Relaxed structures: In0.9375Ga0.0625As/In0.3125Al0.5Ga0.1875As on In0.75Al0.25As(001)

Each layer is strained to the substrate's lattice, and an alloy is one quasirandom cell.

Bulk In0.9375Ga0.0625As, strained in its (001) plane (In0.9375Ga0.0625As), relaxed in r2SCAN+rVV10:
{"group": "P-4m2", "cell": {"a": 8.458, "c": 12.293}, "sites": [["As", "4j", 0, 0.2499, 0.375], ["As", "4j", 0, 0.2512, 0.8726], ["As", "4k", 0.25, 0.5, 0.125], ["As", "4k", 0.2616, 0.5, 0.6176], ["Ga", "1c", 0.5, 0.5, 0.5], ["In", "1a", 0, 0, 0], ["In", "1b", 0.5, 0.5, 0], ["In", "1d", 0, 0, 0.5], ["In", "2g", 0, 0.5, 0.5], ["In", "2g", 0, 0.5, 0.9995], ["In", "8l", 0.2521, 0.2526, 0.7476]]}

Bulk In0.3125Al0.5Ga0.1875As, strained in its (001) plane (8 Al, 16 As, 3 Ga and 5 In atoms), relaxed in r2SCAN+rVV10:
32
Lattice="8.4584 0 0 0 8.4584 0 0 0 11.1801" pbc="T T T"
Al 4.229 4.228 0.645
Ga 8.457 4.227 0.634
In -0.001 0 0.652
In 4.23 0 0.653
As 6.333 4.139 1.99
As 2.126 4.323 1.99
As 6.344 0.102 2.187
As 2.114 8.356 2.189
In 2.133 2.164 3.518
Ga 6.327 2.171 3.522
Al 2.131 6.29 3.52
In 6.326 6.296 3.523
As 8.363 2.222 4.919
As 0.099 6.233 4.917
As 4.324 2.126 5.006
As 4.132 6.334 5.005
In 0 -0.001 6.339
Al 4.23 0.001 6.349
Al -0.001 4.228 6.33
Al 4.229 4.229 6.332
As 2.115 4.213 7.661
As 6.343 4.25 7.656
As 2.211 0.007 7.798
As 6.251 8.45 7.793
Al 2.13 2.158 9.054
Ga 6.326 2.169 9.055
Al 2.132 6.292 9.057
Al 6.329 6.301 9.062
As 0.011 2.204 10.37
As 4.214 2.221 10.398
As 4.241 6.235 10.394
As 8.449 6.251 10.366

A superlattice of the two layers (10 Al, 48 As, 6 Ga and 32 In atoms), relaxed in r2SCAN:
96
Lattice="8.4584 0 0 0 8.4584 0 0 0 35.2092" pbc="T T T"
In 0.004 0.002 0.799
In 4.226 0.003 0.79
In 4.226 4.223 0.844
In 0.003 4.222 0.851
As 6.342 8.442 2.336
As 2.118 0.036 2.354
As 2.116 4.192 2.391
As 6.341 4.244 2.373
In 6.343 2.104 3.882
In 2.116 6.353 3.87
In 6.343 6.353 3.906
In 2.116 2.104 3.969
As 0.008 6.346 5.424
As 4.222 6.346 5.425
As 4.264 2.112 5.476
As 8.424 2.112 5.475
In 4.256 4.253 6.993
In 8.433 4.253 6.993
In 4.256 8.435 6.992
In 8.433 8.435 6.992
As 2.115 0.001 8.484
As 2.115 4.228 8.495
As 6.344 4.332 8.591
As 6.344 8.357 8.58
In 2.116 2.107 10.02
In 6.343 2.108 10.02
In 2.116 6.351 10.02
Ga 6.344 6.353 10.021
As 0.001 2.099 11.55
As 4.331 6.362 11.457
As 8.358 6.36 11.453
As 4.229 2.097 11.553
In 4.253 4.256 13.017
In 8.436 4.256 13.014
In 4.253 8.432 13.082
In 8.436 8.432 13.075
As 2.114 4.267 14.52
As 6.345 4.223 14.57
As 2.111 8.424 14.61
As 6.349 0.006 14.659
In 2.111 2.155 16.066
In 6.347 6.305 16.133
In 6.347 2.154 16.165
In 2.112 6.304 16.159
As 0.036 2.213 17.674
As 4.192 2.21 17.66
As 4.247 6.247 17.684
As 8.441 6.244 17.697
In 0.006 0.007 19.114
In 4.223 0.006 19.104
Ga 0.006 4.222 19.104
Al 4.222 4.222 19.068
As 6.321 4.13 20.425
As 2.138 4.327 20.436
As 6.341 0.108 20.628
As 2.118 8.358 20.644
In 6.321 6.293 21.948
In 2.137 2.17 21.959
Ga 6.321 2.173 21.96
Al 2.136 6.289 21.961
As 8.362 2.224 23.346
As 0.095 6.231 23.339
As 4.324 2.126 23.44
As 4.135 6.334 23.434
Al 8.456 4.229 24.748
Al 4.231 0 24.77
Al 4.23 4.231 24.75
In 8.457 8.457 24.756
As 2.115 4.214 26.066
As 6.341 4.251 26.064
As 2.212 0.008 26.208
As 6.249 8.449 26.204
Al 2.132 2.162 27.452
Ga 6.322 2.172 27.457
Al 2.134 6.291 27.454
Al 6.326 6.299 27.46
As 8.449 6.25 28.744
As 0.011 2.205 28.752
As 4.213 2.228 28.797
As 4.24 6.226 28.789
Al 4.228 4.229 30.231
Ga 8.457 4.228 30.185
In 0 8.456 30.199
In 4.228 8.456 30.207
As 6.353 4.144 31.554
As 2.105 4.323 31.552
As 6.346 0.094 31.726
As 2.111 8.355 31.728
In 2.11 2.156 33.063
Ga 6.352 2.161 33.055
Al 2.107 6.298 33.063
In 6.349 6.302 33.082
As 4.333 2.141 34.473
As 8.358 2.138 34.485
As 0.108 6.317 34.495
As 4.118 6.314 34.483
